Relaxed structures: Li(110) on Mo2C(110) (ζ-Fe2N structure)

The metal film is strained to fit the substrate, and the learned potential PET-MAD placed it. DFT then relaxed the substrate's upper half and the film's two nearest planes, with the rest of the film rigid.

The strained film alone (36 Li atoms), relaxed in r2SCAN+rVV10:
36
Lattice="-7.6644 5.1975 0 -7.6644 -5.1975 0 0 0 29.6324" pbc="T T F"
Li -7.677 -3.909 16.894
Li -4.422 -2.695 16.918
Li -10.23 -2.181 16.886
Li -6.979 -0.964 16.915
Li -12.782 -0.447 16.885
Li -3.726 0.254 16.894
Li -9.532 0.769 16.917
Li -6.285 1.985 16.889
Li -8.835 3.723 16.886
Li -1.873 0.753 19.206
Li -4.431 2.478 19.204
Li -6.984 4.212 19.21
Li -6.093 -3.311 19.266
Li -8.648 -1.582 19.258
Li -5.314 -0.4 19.265
Li -11.208 0.155 19.266
Li -7.87 1.335 19.265
Li -10.416 3.069 19.264
Li -7.837 -3.949 21.68
Li -4.431 -2.794 21.68
Li -10.392 -2.216 21.68
Li -6.986 -1.061 21.68
Li -12.947 -0.484 21.68
Li -3.579 0.094 21.68
Li -9.541 0.671 21.68
Li -6.134 1.826 21.68
Li -8.689 3.559 21.68
Li -6.134 -3.371 24.136
Li -8.689 -1.639 24.136
Li -5.283 -0.484 24.136
Li -11.244 0.094 24.136
Li -1.876 0.671 24.136
Li -7.838 1.249 24.136
Li -4.431 2.404 24.136
Li -10.392 2.981 24.136
Li -6.986 4.136 24.136

The substrate's slab alone (24 C and 48 Mo atoms), relaxed in r2SCAN+rVV10:
72
Lattice="-7.6644 5.1975 0 -7.6644 -5.1975 0 0 0 29.6324" pbc="T T F"
Mo -7.199 -4.809 5.5
Mo -7.199 0.388 5.5
Mo -11.03 2.209 5.5
Mo -3.366 2.209 5.5
C -6.528 -1.41 5.952
C -10.361 -1.188 5.951
C -2.696 -1.188 5.951
C -6.528 3.788 5.952
Mo -8.489 -2.085 6.355
Mo -12.32 -0.514 6.356
Mo -4.656 -0.514 6.356
Mo -8.489 3.112 6.355
Mo -5.802 -2.974 7.127
Mo -9.634 0.374 7.127
Mo -1.97 0.374 7.127
Mo -5.802 2.224 7.127
C -7.717 -3.892 7.166
C -11.549 1.293 7.166
C -7.717 1.306 7.166
C -3.885 1.293 7.166
Mo -10.766 -2.167 8.102
Mo -14.597 -0.432 8.102
Mo -6.932 -0.432 8.102
Mo -10.766 3.03 8.102
Mo -8.235 -2.992 8.992
Mo -12.068 0.393 8.992
Mo -4.404 0.393 8.992
Mo -8.235 2.206 8.992
Mo -5.556 -2.185 9.909
Mo -9.388 -0.414 9.909
Mo -1.724 -0.414 9.909
Mo -5.556 3.013 9.909
C -11.317 -1.299 9.95
C -7.485 -1.299 9.95
C -3.652 -1.299 9.95
C -7.485 3.898 9.95
C -8.639 -3.893 10.86
Mo -10.572 -3.02 10.868
Mo -14.405 0.42 10.868
Mo -6.74 0.42 10.868
C -12.472 1.294 10.86
C -8.639 1.304 10.86
C -4.807 1.294 10.86
Mo -10.572 2.178 10.868
Mo -7.9 -2.202 11.816
Mo -11.732 -0.398 11.815
Mo -4.068 -0.398 11.815
Mo -7.9 2.996 11.816
Mo -5.368 -3.035 12.701
Mo -9.199 0.436 12.701
Mo -1.535 0.436 12.701
Mo -5.368 2.163 12.701
C -12.252 -1.296 13.638
C -8.42 -1.303 13.639
C -4.588 -1.296 13.638
C -8.42 3.895 13.639
Mo -10.332 -2.222 13.682
Mo -14.164 -0.378 13.683
Mo -6.5 -0.378 13.683
Mo -10.332 2.976 13.682
Mo -7.649 -3.115 14.449
Mo -11.481 0.516 14.449
Mo -3.816 0.516 14.449
Mo -7.649 2.082 14.449
C -9.611 -3.784 14.854
C -13.443 1.185 14.854
C -5.779 1.185 14.854
C -9.611 1.413 14.854
Mo -5.109 -2.212 15.303
Mo -8.943 -0.387 15.303
Mo -1.279 -0.387 15.303
Mo -5.109 2.985 15.303

The strained film alone (36 Li atoms), relaxed in r2SCAN+rVV10:
36
Lattice="-7.6644 5.1975 0 -7.6644 -5.1975 0 0 0 29.6324" pbc="T T F"
Li -7.683 -3.8 17.548
Li -4.276 -2.645 17.548
Li -10.238 -2.068 17.548
Li -6.831 -0.913 17.548
Li -12.792 -0.335 17.548
Li -3.425 0.242 17.548
Li -9.386 0.82 17.548
Li -5.98 1.975 17.548
Li -8.534 3.707 17.548
Li -5.977 -3.229 19.895
Li -8.531 -1.497 19.895
Li -5.125 -0.342 19.895
Li -11.086 0.236 19.895
Li -1.719 0.813 19.895
Li -7.68 1.391 19.895
Li -4.273 2.546 19.895
Li -10.235 3.123 19.895
Li -6.828 4.278 19.895
Li -7.68 -3.803 22.324
Li -4.274 -2.648 22.324
Li -10.235 -2.071 22.324
Li -6.829 -0.916 22.324
Li -12.79 -0.338 22.324
Li -3.422 0.239 22.324
Li -9.384 0.817 22.324
Li -5.977 1.972 22.324
Li -8.532 3.704 22.324
Li -5.977 -3.226 24.78
Li -8.532 -1.493 24.78
Li -5.126 -0.338 24.78
Li -11.087 0.239 24.78
Li -1.719 0.817 24.78
Li -7.681 1.394 24.78
Li -4.274 2.549 24.78
Li -10.235 3.127 24.78
Li -6.829 4.282 24.78
